Relaxed point defects in CuGaBeSe3 (Cc)

Each is one defect in a periodic cell, named by the atoms that it adds and removes. Nearby atoms may have rearranged, and its site needn't be the most stable one. Unless it was free, the lattice is the bulk crystal's, which may come from another functional.

One Cu vacancy (Be10Cu9Ga10Se30), relaxed in r2SCAN:
59
Lattice="8.8884 0 -6.2874 0 11.545 0 7.7824 -17.3175 6.2942" pbc="T T T"
Be 8.856 8.699 -6.265
Ga 8.911 4.71 -6.229
Se 7.925 10.55 -5.592
Cu 11.073 -6.749 -3.166
Cu 7.738 -0.977 -3.23
Ga 11.175 1.027 -3.168
Be 7.763 2.883 -3.197
Be 11.115 -2.89 -3.146
Ga 4.503 1.014 -3.115
Ga 7.831 6.795 -3.115
Se 13.366 -6.808 -2.409
Se 10.097 -4.709 -2.392
Se 10.03 -1.036 -2.423
Se 6.769 1.06 -2.403
Se 13.427 1.069 -2.389
Se 6.694 4.731 -2.41
Se 3.424 6.839 -2.39
Se 6.549 -2.871 -2.286
Se 13.222 -2.887 -2.273
Se 9.88 2.887 -2.289
Cu 13.294 -10.571 -0.01
Be 9.999 -8.647 -0.008
Ga 6.72 -6.786 0.042
Cu 9.968 -4.804 -0.011
Be 6.659 -2.882 -0.004
Be 13.375 -2.876 0.025
Ga 10.061 -1.022 0.028
Cu 6.625 0.973 -0.026
Be 3.307 2.852 0.014
Cu 3.287 6.743 -0.007
Ga 13.458 -6.805 0.057
Ga 3.372 -0.969 0.061
Se 15.592 -10.503 0.733
Se 5.584 -4.728 0.747
Se 12.265 -4.739 0.73
Se 2.173 1.041 0.698
Se 8.921 1.043 0.735
Se 2.31 4.7 0.742
Se 12.321 -12.611 0.758
Se 8.984 -6.838 0.765
Se 5.65 -1.063 0.752
Se 15.464 -14.488 0.855
Se 12.108 -8.658 0.865
Se 2.11 -2.886 0.863
Se 8.77 -2.895 0.86
Se 5.436 2.877 0.863
Cu 12.179 -12.52 3.135
Be 5.554 -8.658 3.148
Be 12.215 -8.659 3.147
Cu 8.826 -6.68 3.149
Cu 5.515 -0.974 3.134
Ga 8.935 -10.526 3.195
Ga 5.678 -4.751 3.213
Be 8.865 -2.939 3.152
Se 7.812 -12.594 3.885
Se 11.139 -6.813 3.89
Se 10.996 -14.431 4.01
Se 7.666 -8.64 4.01
Se 7.881 -4.684 4.016
